Relaxed structures from a DFT study of interstitial N in Si3N4 (P63/m)

They can include metastable forms, forms that only their symmetry keeps from distorting, and reference structures, such as a clean host or a free molecule. Many lattices were held, and may come from another functional. Learned potentials proposed many of the starting structures, and made any amorphous part.

A supercell with the defect (49 N and 36 Si atoms, charge +2, net moment 1 μB), relaxed in r2SCAN:
85
Lattice="3.8027 -6.5865 -5.8122 3.8027 6.5865 -5.8122 7.6055 0 5.8122" pbc="T T T"
N 6.22 -1.975 -9.428
N 10.02 -0.212 -9.45
N 6.547 2.206 -9.427
N 8.622 -2.14 -7.984
Si 5.341 -1.467 -8.02
Si 10.063 -1.141 -7.991
Si 7.381 2.661 -7.987
Si 7.767 -2.311 -6.539
N 6.171 -1.818 -6.545
N 9.997 -0.203 -6.54
Si 5.181 1.16 -6.534
Si 9.815 1.523 -6.545
N 6.59 2.161 -6.535
Si 3.51 -3.864 -5.062
N 3.772 -2.17 -5.085
N 11.426 -2.176 -5.087
N 8.623 -2.149 -5.094
Si 5.343 -1.485 -5.066
Si 13.023 -1.505 -5.086
Si 10.057 -1.135 -5.081
N 5.196 0.232 -5.059
N 12.834 0.211 -5.09
N 8.986 1.983 -5.097
Si 7.397 2.664 -5.095
N 4.817 4.39 -5.062
N 7.603 4.386 -5.093
Si 6.216 5.401 -5.066
N 5.061 -4.66 -5.042
N 7.614 -4.436 -3.74
N 10.363 -4.355 -3.66
Si 7.816 -2.711 -3.654
N 6.207 -2.073 -3.68
Si 9.832 1.529 -3.65
N 11.413 2.191 -3.665
Si 6.003 -5.083 -3.63
N 2.399 -0.208 -3.618
N 9.988 -0.195 -3.639
Si 5.232 1.164 -3.617
Si 12.778 1.163 -3.641
N 6.606 2.205 -3.624
Si 3.999 3.907 -3.615
N 10.034 4.539 -3.602
N 3.82 2.179 -3.5
N 5.177 -4.615 -2.188
Si 11.123 -3.854 -2.194
N 3.8 -2.203 -2.169
N 8.609 -2.191 -2.202
N 11.377 -2.163 -2.182
Si 5.415 -1.637 -2.209
Si 2.413 -1.182 -2.19
Si 9.989 -1.13 -2.185
N 5.452 0.103 -2.237
N 12.785 0.236 -2.19
N 9.03 1.989 -2.195
Si 7.476 2.703 -2.214
N 7.625 4.407 -2.171
Si 9.227 5.065 -2.169
N 7.608 -4.409 -0.763
Si 8.986 -5.442 -0.734
N 10.365 -4.382 -0.728
Si 7.834 -2.702 -0.733
N 6.237 -2.021 -0.73
N 2.338 -0.22 -0.72
N 9.955 -0.192 -0.728
Si 5.775 0.796 -0.729
Si 1.809 1.387 -0.72
Si 9.831 1.534 -0.726
N 4.248 1.604 -0.73
N 6.779 2.127 -0.728
N 11.416 2.199 -0.7
N 3.417 2.428 -0.715
Si 11.624 3.906 -0.717
N 10.051 4.622 -0.716
N 8.616 -2.177 0.725
Si 9.995 -1.134 0.723
Si 5.418 -1.637 0.755
N 5.447 0.103 0.776
N 9.032 1.994 0.754
Si 7.467 2.709 0.758
Si 7.83 -2.697 2.186
Si 5.225 1.137 2.17
Si 9.83 1.507 2.195
N 8.626 -2.19 3.639
N 5.246 0.204 3.622
N 8.876 1.942 3.6

A supercell with the defect (49 N and 36 Si atoms, charge +2, net moment 1 μB), relaxed in HSE06:
85
Lattice="3.8027 -6.5865 -5.8122 3.8027 6.5865 -5.8122 7.6055 0 5.8122" pbc="T T T"
N 10.022 -0.211 -9.452
N 6.22 -1.975 -9.428
N 6.547 2.205 -9.428
N 8.621 -2.135 -7.984
Si 5.34 -1.467 -8.021
Si 10.066 -1.139 -7.993
Si 7.381 2.661 -7.987
Si 7.769 -2.285 -6.538
N 6.171 -1.81 -6.544
N 9.996 -0.203 -6.541
Si 5.18 1.16 -6.533
Si 9.815 1.525 -6.545
N 6.59 2.16 -6.535
Si 3.509 -3.865 -5.063
N 3.773 -2.171 -5.085
N 11.426 -2.179 -5.089
N 8.623 -2.144 -5.093
Si 5.343 -1.483 -5.064
Si 13.022 -1.508 -5.087
Si 10.061 -1.133 -5.081
N 5.194 0.232 -5.057
N 12.831 0.208 -5.089
N 8.987 1.984 -5.096
Si 7.396 2.663 -5.095
N 4.818 4.39 -5.061
N 7.603 4.384 -5.094
Si 6.217 5.4 -5.066
N 5.061 -4.659 -5.043
N 7.614 -4.435 -3.743
N 10.361 -4.358 -3.662
Si 7.818 -2.711 -3.653
N 6.209 -2.071 -3.681
N 11.415 2.191 -3.666
Si 6.003 -5.081 -3.631
N 2.399 -0.209 -3.618
N 9.991 -0.194 -3.64
Si 5.23 1.163 -3.614
Si 12.777 1.162 -3.641
Si 9.834 1.531 -3.649
N 6.606 2.202 -3.623
Si 3.999 3.907 -3.615
N 10.035 4.537 -3.603
N 3.82 2.18 -3.494
N 5.178 -4.613 -2.188
Si 11.12 -3.856 -2.197
N 3.801 -2.205 -2.17
N 8.612 -2.191 -2.201
N 11.377 -2.164 -2.183
Si 5.416 -1.636 -2.21
Si 2.415 -1.184 -2.191
Si 9.991 -1.13 -2.186
N 5.443 0.103 -2.234
N 12.785 0.237 -2.189
N 9.031 1.988 -2.194
Si 7.476 2.699 -2.212
N 7.625 4.404 -2.171
Si 9.227 5.061 -2.17
N 7.608 -4.408 -0.765
Si 8.984 -5.444 -0.734
N 10.367 -4.388 -0.73
Si 7.836 -2.702 -0.732
N 6.24 -2.015 -0.73
N 2.338 -0.223 -0.721
N 9.958 -0.192 -0.728
Si 5.78 0.786 -0.728
Si 1.791 1.375 -0.721
Si 9.832 1.533 -0.724
N 4.252 1.632 -0.729
N 6.782 2.119 -0.728
N 11.417 2.199 -0.698
N 3.418 2.434 -0.717
Si 11.624 3.905 -0.716
N 10.051 4.621 -0.717
N 8.618 -2.179 0.725
Si 9.997 -1.135 0.723
Si 5.419 -1.637 0.756
N 5.44 0.102 0.775
N 9.033 1.993 0.755
Si 7.467 2.705 0.756
Si 7.831 -2.698 2.186
Si 5.222 1.134 2.169
Si 9.83 1.507 2.197
N 8.627 -2.191 3.64
N 5.241 0.202 3.621
N 8.874 1.941 3.6

A supercell with the defect (49 N and 36 Si atoms, charge +2, net moment 1 μB), relaxed in PBEsol:
85
Lattice="3.8027 -6.5865 -5.8122 3.8027 6.5865 -5.8122 7.6055 0 5.8122" pbc="T T T"
N 6.23 -1.99 -9.428
N 10.018 -0.194 -9.449
N 6.531 2.208 -9.425
N 8.641 -2.148 -7.986
Si 5.352 -1.486 -8.019
Si 10.067 -1.125 -7.99
Si 7.364 2.67 -7.985
Si 7.785 -2.352 -6.539
N 6.183 -1.845 -6.545
N 9.993 -0.186 -6.539
Si 5.172 1.146 -6.535
Si 9.807 1.543 -6.544
N 6.574 2.164 -6.535
Si 3.491 -3.856 -5.061
N 3.774 -2.165 -5.084
N 8.643 -2.156 -5.093
N 11.426 -2.171 -5.087
Si 5.356 -1.502 -5.068
Si 13.03 -1.521 -5.085
Si 10.063 -1.12 -5.082
N 5.197 0.217 -5.062
N 12.831 0.198 -5.089
N 8.976 2.006 -5.096
Si 7.377 2.674 -5.096
N 4.83 4.391 -5.063
N 7.599 4.395 -5.096
Si 6.217 5.42 -5.065
N 5.051 -4.641 -5.038
N 7.615 -4.439 -3.744
N 10.344 -4.351 -3.659
Si 7.838 -2.718 -3.655
N 6.218 -2.096 -3.684
Si 9.822 1.548 -3.65
N 11.413 2.189 -3.666
Si 5.996 -5.06 -3.629
N 2.402 -0.191 -3.618
N 9.985 -0.178 -3.64
Si 12.77 1.148 -3.64
Si 5.224 1.152 -3.618
N 6.588 2.211 -3.625
Si 4.017 3.901 -3.615
N 10.042 4.521 -3.599
N 3.821 2.177 -3.497
N 5.468 0.086 -2.25
N 5.168 -4.593 -2.185
Si 11.104 -3.848 -2.194
N 3.798 -2.196 -2.167
N 8.626 -2.189 -2.201
N 11.377 -2.159 -2.181
Si 5.424 -1.657 -2.212
Si 2.419 -1.165 -2.189
Si 9.997 -1.115 -2.186
N 12.785 0.221 -2.189
N 9.016 2.003 -2.194
Si 7.456 2.712 -2.216
N 7.624 4.414 -2.171
Si 9.233 5.051 -2.168
N 7.608 -4.407 -0.765
Si 8.977 -5.454 -0.732
N 10.352 -4.385 -0.727
Si 7.853 -2.702 -0.732
N 6.251 -2.022 -0.729
N 2.327 -0.204 -0.72
N 9.955 -0.177 -0.728
Si 5.779 0.776 -0.731
Si 1.813 1.419 -0.72
N 4.223 1.521 -0.734
Si 9.821 1.551 -0.726
N 6.759 2.134 -0.729
N 11.415 2.197 -0.699
N 3.436 2.406 -0.714
Si 11.638 3.903 -0.717
N 10.059 4.61 -0.715
N 8.633 -2.175 0.726
Si 10.006 -1.118 0.723
Si 5.424 -1.655 0.757
N 5.46 0.088 0.786
N 9.02 2.008 0.752
Si 7.448 2.716 0.759
Si 7.847 -2.7 2.185
Si 5.216 1.125 2.171
Si 9.823 1.526 2.195
N 8.64 -2.188 3.64
N 5.243 0.192 3.623
N 8.867 1.962 3.595

A supercell with the defect (49 N and 36 Si atoms, charge +2, net moment 1 μB), relaxed in RPBE:
85
Lattice="3.8027 -6.5865 -5.8122 3.8027 6.5865 -5.8122 7.6055 0 5.8122" pbc="T T T"
N 6.232 -1.985 -9.427
N 10.015 -0.197 -9.449
N 6.534 2.208 -9.425
N 8.639 -2.147 -7.986
Si 5.352 -1.481 -8.019
Si 10.065 -1.126 -7.99
Si 7.367 2.669 -7.985
Si 7.784 -2.34 -6.539
N 6.185 -1.834 -6.546
N 9.988 -0.189 -6.539
Si 5.175 1.148 -6.534
Si 9.806 1.539 -6.544
N 6.578 2.161 -6.535
Si 3.494 -3.858 -5.062
N 3.774 -2.165 -5.086
N 8.64 -2.154 -5.092
N 11.427 -2.169 -5.087
Si 5.355 -1.499 -5.068
Si 13.032 -1.517 -5.084
Si 10.061 -1.121 -5.081
N 5.201 0.22 -5.061
N 12.838 0.201 -5.089
N 8.975 1.999 -5.096
Si 7.381 2.674 -5.096
N 4.826 4.391 -5.062
N 7.6 4.396 -5.097
Si 6.214 5.416 -5.065
N 5.048 -4.65 -5.037
N 7.615 -4.441 -3.744
N 10.347 -4.349 -3.659
Si 7.835 -2.719 -3.654
N 6.217 -2.096 -3.685
N 11.412 2.188 -3.666
Si 5.996 -5.065 -3.629
N 2.398 -0.195 -3.618
N 9.98 -0.18 -3.639
Si 5.228 1.154 -3.618
Si 12.772 1.151 -3.64
Si 9.821 1.545 -3.65
N 6.591 2.212 -3.626
Si 4.015 3.901 -3.615
N 10.041 4.524 -3.6
N 3.821 2.175 -3.497
N 5.48 0.087 -2.251
N 5.166 -4.6 -2.186
Si 11.107 -3.848 -2.194
N 3.799 -2.195 -2.167
N 8.621 -2.187 -2.202
N 11.378 -2.158 -2.18
Si 5.425 -1.655 -2.213
Si 2.416 -1.168 -2.19
Si 9.994 -1.117 -2.185
N 12.789 0.225 -2.189
N 9.015 1.999 -2.193
Si 7.458 2.713 -2.215
N 7.625 4.415 -2.17
Si 9.234 5.054 -2.168
N 7.608 -4.41 -0.766
Si 8.981 -5.453 -0.733
N 10.355 -4.385 -0.727
Si 7.85 -2.703 -0.733
N 6.249 -2.024 -0.729
N 2.323 -0.21 -0.72
N 9.949 -0.179 -0.728
Si 5.783 0.778 -0.732
Si 1.806 1.41 -0.72
N 4.222 1.527 -0.735
Si 9.821 1.548 -0.726
N 6.756 2.14 -0.728
N 11.415 2.196 -0.699
N 3.431 2.411 -0.712
Si 11.636 3.903 -0.717
N 10.061 4.616 -0.715
N 8.627 -2.173 0.726
Si 10.002 -1.12 0.723
Si 5.425 -1.651 0.756
N 5.471 0.09 0.786
N 9.019 2.004 0.752
Si 7.451 2.717 0.759
Si 7.844 -2.7 2.185
Si 5.221 1.127 2.171
Si 9.823 1.522 2.194
N 8.635 -2.187 3.639
N 5.251 0.194 3.623
N 8.864 1.954 3.595
